Relaxed structures from a DFT study of SiHN(C(CH3)(NCH3))(CH3) adsorbed on Si-terminated NiSi2(111)

They can include metastable forms and reference structures, such as a clean host or a free molecule. Learned potentials proposed many of the starting structures, and made any amorphous part.

A slab (C4H10N2Ni36Si73), relaxed in rev-vdW-DF2 with the first 54 atoms held:
125
Lattice="11.5344 0 0 -5.7672 9.9891 0 0 0 30" pbc="T T F"
Si 0 2.22 6
Si 3.845 2.22 6
Si 7.69 2.22 6
Si -1.922 5.55 6
Si 1.922 5.55 6
Si 5.767 5.55 6
Si -3.845 8.879 6
Si 0 8.879 6
Si 3.845 8.879 6
Ni 1.922 1.11 6.785
Ni 5.767 1.11 6.785
Ni 9.612 1.11 6.785
Ni 0 4.44 6.785
Ni 3.845 4.44 6.785
Ni 7.69 4.44 6.785
Ni -1.922 7.769 6.785
Ni 1.922 7.769 6.785
Ni 5.767 7.769 6.785
Si 0 0 7.57
Si 3.845 0 7.57
Si 7.69 0 7.57
Si -1.922 3.33 7.57
Si 1.922 3.33 7.57
Si 5.767 3.33 7.57
Si -3.845 6.659 7.57
Si 0 6.659 7.57
Si 3.845 6.659 7.57
Si 1.922 1.11 9.139
Si 5.767 1.11 9.139
Si 9.612 1.11 9.139
Si 0 4.44 9.139
Si 3.845 4.44 9.139
Si 7.69 4.44 9.139
Si -1.922 7.769 9.139
Si 1.922 7.769 9.139
Si 5.767 7.769 9.139
Ni 0 0 9.924
Ni 3.845 0 9.924
Ni 7.69 0 9.924
Ni -1.922 3.33 9.924
Ni 1.922 3.33 9.924
Ni 5.767 3.33 9.924
Ni -3.845 6.659 9.924
Ni 0 6.659 9.924
Ni 3.845 6.659 9.924
Si 0 2.22 10.709
Si 3.845 2.22 10.709
Si 7.69 2.22 10.709
Si -1.922 5.55 10.709
Si 1.922 5.55 10.709
Si 5.767 5.55 10.709
Si -3.845 8.879 10.709
Si 0 8.879 10.709
Si 3.845 8.879 10.709
Si -1.884 3.311 12.272
Si 1.95 3.317 12.277
Si 5.794 3.313 12.271
Si -3.802 6.633 12.281
Si 0.036 6.642 12.271
Si 3.871 6.645 12.27
Si -5.73 9.975 12.278
Si -1.893 9.97 12.273
Si 1.955 9.969 12.266
Ni 7.721 2.197 13.039
Ni 0.033 2.208 13.084
Ni 3.876 2.202 13.055
Ni -1.86 5.517 13.091
Ni 1.952 5.536 13.073
Ni 5.789 5.537 13.052
Ni -3.809 8.851 13.066
Ni 0.037 8.862 13.054
Ni 3.881 8.863 13.059
Si 1.962 1.088 13.847
Si 5.795 1.086 13.834
Si 9.645 1.088 13.834
Si 7.718 4.423 13.806
Si 0.066 4.413 13.926
Si 3.876 4.417 13.854
Si -1.876 7.745 13.854
Si 1.961 7.755 13.851
Si 5.801 7.751 13.855
Si 3.903 2.185 15.445
Si 7.689 2.158 15.388
Si 5.816 5.535 15.427
Si -3.786 8.84 15.45
Si 0.054 8.847 15.427
Si 3.909 8.862 15.443
Si 0.047 2.189 15.474
Si -1.829 5.495 15.47
Si 1.999 5.555 15.459
Ni 1.978 1.084 16.138
Ni 5.802 1.062 16.148
Ni 9.645 1.091 16.133
Ni 7.731 4.409 16.087
Ni 3.903 4.409 16.157
Ni -1.855 7.714 16.157
Ni 5.819 7.748 16.165
Ni 1.994 7.763 16.155
Ni 0.16 4.404 16.294
Si 5.849 3.299 16.845
Si 9.54 3.26 16.878
Si -3.799 6.616 16.898
Si 3.906 6.625 16.913
Si -1.882 9.945 16.882
Si -5.721 9.972 16.911
Si 1.975 9.976 16.89
Si 2.055 3.287 17.022
Si 0.091 6.698 16.966
Si -0.529 4.129 18.409
N 2.239 2.948 18.868
H 4.131 1.944 19.027
H 4.164 3.727 19.051
C 3.606 2.845 19.392
H -1.037 5.092 19.436
N 0.005 2.732 19.453
C 1.274 2.337 19.579
H 10.201 1.096 19.69
H 2.572 0.749 20.214
C -1.067 2.046 20.184
H 9.578 2.689 20.172
H 0.839 0.408 20.387
C 1.607 1.188 20.487
H 3.598 2.846 20.49
H -0.784 1.86 21.229
H 1.641 1.493 21.546

A slab (C4H10N2Ni36Si73), relaxed in rev-vdW-DF2 with the first 54 atoms held:
125
Lattice="11.5344 0 0 -5.7672 9.9891 0 0 0 30" pbc="T T F"
Si 0 2.22 6
Si 3.845 2.22 6
Si 7.69 2.22 6
Si -1.922 5.55 6
Si 1.922 5.55 6
Si 5.767 5.55 6
Si -3.845 8.879 6
Si 0 8.879 6
Si 3.845 8.879 6
Ni 1.922 1.11 6.785
Ni 5.767 1.11 6.785
Ni 9.612 1.11 6.785
Ni 0 4.44 6.785
Ni 3.845 4.44 6.785
Ni 7.69 4.44 6.785
Ni -1.922 7.769 6.785
Ni 1.922 7.769 6.785
Ni 5.767 7.769 6.785
Si 0 0 7.57
Si 3.845 0 7.57
Si 7.69 0 7.57
Si -1.922 3.33 7.57
Si 1.922 3.33 7.57
Si 5.767 3.33 7.57
Si -3.845 6.659 7.57
Si 0 6.659 7.57
Si 3.845 6.659 7.57
Si 1.922 1.11 9.139
Si 5.767 1.11 9.139
Si 9.612 1.11 9.139
Si 0 4.44 9.139
Si 3.845 4.44 9.139
Si 7.69 4.44 9.139
Si -1.922 7.769 9.139
Si 1.922 7.769 9.139
Si 5.767 7.769 9.139
Ni 0 0 9.924
Ni 3.845 0 9.924
Ni 7.69 0 9.924
Ni -1.922 3.33 9.924
Ni 1.922 3.33 9.924
Ni 5.767 3.33 9.924
Ni -3.845 6.659 9.924
Ni 0 6.659 9.924
Ni 3.845 6.659 9.924
Si 0 2.22 10.709
Si 3.845 2.22 10.709
Si 7.69 2.22 10.709
Si -1.922 5.55 10.709
Si 1.922 5.55 10.709
Si 5.767 5.55 10.709
Si -3.845 8.879 10.709
Si 0 8.879 10.709
Si 3.845 8.879 10.709
Si -1.885 3.313 12.272
Si 1.956 3.311 12.275
Si 5.802 3.308 12.279
Si -3.816 6.646 12.275
Si 0.038 6.638 12.264
Si 3.874 6.642 12.274
Si -5.741 9.974 12.28
Si -1.895 9.97 12.275
Si 1.954 9.966 12.272
Ni -1.879 5.537 13.044
Ni 0.034 8.849 13.047
Ni 0.034 2.21 13.073
Ni 3.878 2.201 13.067
Ni 7.735 2.193 13.064
Ni 1.96 5.528 13.069
Ni 5.794 5.532 13.058
Ni -3.817 8.864 13.06
Ni 3.869 8.857 13.072
Si 5.808 1.08 13.834
Si 7.73 4.423 13.816
Si -1.891 7.754 13.842
Si 1.958 1.088 13.866
Si 9.661 1.082 13.861
Si 0.041 4.424 13.856
Si 3.883 4.416 13.866
Si 1.957 7.742 13.859
Si 5.802 7.75 13.859
Si 7.762 2.178 15.435
Si 5.824 5.509 15.439
Si -1.855 5.555 15.404
Si 0.037 8.822 15.413
Si 0.061 2.221 15.465
Si 3.915 2.183 15.452
Si 1.993 5.507 15.456
Si 3.873 8.828 15.464
Si -3.794 8.85 15.45
Ni 5.85 1.052 16.122
Ni 7.769 4.407 16.096
Ni 1.968 1.076 16.169
Ni 9.713 1.051 16.178
Ni 0.068 4.429 16.165
Ni 3.912 4.397 16.175
Ni -1.881 7.748 16.156
Ni 1.97 7.712 16.168
Ni 5.816 7.747 16.158
Si 1.984 3.292 16.922
Si 5.854 3.282 16.922
Si -3.793 6.594 16.852
Si 0.041 6.635 16.899
Si 3.913 6.62 16.919
Si -1.841 9.974 16.869
Si -1.834 3.395 16.954
Si 1.938 9.87 16.988
Si -5.713 9.955 17.012
Si 9.04 1.491 18.27
H -3.779 8.831 18.349
H 7.81 2.135 18.841
N -5.546 9.832 18.893
C -4.362 9.034 19.254
H -4.645 8.062 19.687
N 9.99 1.163 19.765
C 11.068 0.367 19.916
H -3.703 9.584 19.941
H 8.863 2.727 20.588
C 9.496 1.906 20.941
C -0.017 0.056 21.322
H 6.105 9.013 21.396
H -1.207 2.343 21.508
H 0.815 0.714 21.624
H 8.888 1.27 21.604
H 10.705 0.186 22.041

A slab (C4H10N2Ni36Si73), relaxed in rev-vdW-DF2 with the first 54 atoms held:
125
Lattice="11.5344 0 0 -5.7672 9.9891 0 0 0 30" pbc="T T F"
Si 0 2.22 6
Si 3.845 2.22 6
Si 7.69 2.22 6
Si -1.922 5.55 6
Si 1.922 5.55 6
Si 5.767 5.55 6
Si -3.845 8.879 6
Si 0 8.879 6
Si 3.845 8.879 6
Ni 1.922 1.11 6.785
Ni 5.767 1.11 6.785
Ni 9.612 1.11 6.785
Ni 0 4.44 6.785
Ni 3.845 4.44 6.785
Ni 7.69 4.44 6.785
Ni -1.922 7.769 6.785
Ni 1.922 7.769 6.785
Ni 5.767 7.769 6.785
Si 0 0 7.57
Si 3.845 0 7.57
Si 7.69 0 7.57
Si -1.922 3.33 7.57
Si 1.922 3.33 7.57
Si 5.767 3.33 7.57
Si -3.845 6.659 7.57
Si 0 6.659 7.57
Si 3.845 6.659 7.57
Si 1.922 1.11 9.139
Si 5.767 1.11 9.139
Si 9.612 1.11 9.139
Si 0 4.44 9.139
Si 3.845 4.44 9.139
Si 7.69 4.44 9.139
Si -1.922 7.769 9.139
Si 1.922 7.769 9.139
Si 5.767 7.769 9.139
Ni 0 0 9.924
Ni 3.845 0 9.924
Ni 7.69 0 9.924
Ni -1.922 3.33 9.924
Ni 1.922 3.33 9.924
Ni 5.767 3.33 9.924
Ni -3.845 6.659 9.924
Ni 0 6.659 9.924
Ni 3.845 6.659 9.924
Si 0 2.22 10.709
Si 3.845 2.22 10.709
Si 7.69 2.22 10.709
Si -1.922 5.55 10.709
Si 1.922 5.55 10.709
Si 5.767 5.55 10.709
Si -3.845 8.879 10.709
Si 0 8.879 10.709
Si 3.845 8.879 10.709
Si -1.891 3.315 12.278
Si 1.958 3.306 12.274
Si 5.798 3.306 12.274
Si -3.815 6.643 12.273
Si 0.038 6.644 12.272
Si 3.879 6.647 12.265
Si -5.735 9.967 12.273
Si -1.89 9.963 12.28
Si 1.956 9.972 12.276
Ni 1.968 5.535 13.046
Ni 5.795 5.532 13.046
Ni 0.033 2.192 13.055
Ni 3.881 2.192 13.058
Ni 7.727 2.201 13.066
Ni -1.887 5.543 13.065
Ni -3.817 8.852 13.072
Ni 0.043 8.854 13.074
Ni 3.88 8.863 13.071
Si 0.043 4.418 13.813
Si 3.887 4.41 13.84
Si 7.723 4.427 13.836
Si 1.962 1.086 13.86
Si 5.806 1.088 13.864
Si 9.648 1.092 13.865
Si 1.966 7.75 13.856
Si 5.8 7.748 13.861
Si -1.884 7.763 13.857
Si 0.05 2.192 15.437
Si 3.901 2.185 15.449
Si -1.865 5.538 15.433
Si 2.017 5.512 15.405
Si 5.792 5.519 15.414
Si 7.749 2.206 15.451
Si -3.818 8.836 15.464
Si 0.089 8.839 15.465
Si 3.898 8.869 15.458
Ni 0.068 4.426 16.092
Ni 7.738 4.448 16.124
Ni 1.984 1.068 16.161
Ni 5.819 1.074 16.166
Ni 9.665 1.095 16.174
Ni 3.904 4.392 16.153
Ni 2.003 7.736 16.164
Ni 5.798 7.745 16.17
Ni -1.865 7.791 16.174
Si -1.865 3.335 16.919
Si 1.947 3.315 16.851
Si 5.849 3.314 16.868
Si 0.153 6.605 16.942
Si 3.9 6.617 16.903
Si -5.712 9.976 16.919
Si 1.977 9.967 16.923
Si 7.655 6.642 16.986
Si -1.867 9.959 17.008
H 3.838 2.208 18.34
Si -1.809 6.993 18.27
H -1.886 5.611 18.85
N 3.901 0.179 18.889
C 3.79 1.603 19.25
H 2.827 1.822 19.737
N -1.557 7.983 19.752
H 4.625 1.921 19.89
C -1.698 9.316 19.908
H -0.724 6.223 20.527
C -1.083 7.187 20.902
C -1.655 9.866 21.312
H 3.391 0.691 21.431
H -0.244 7.684 21.405
H 5.11 0.287 21.542
H -1.889 6.991 21.627
H -1.887 9.097 22.052
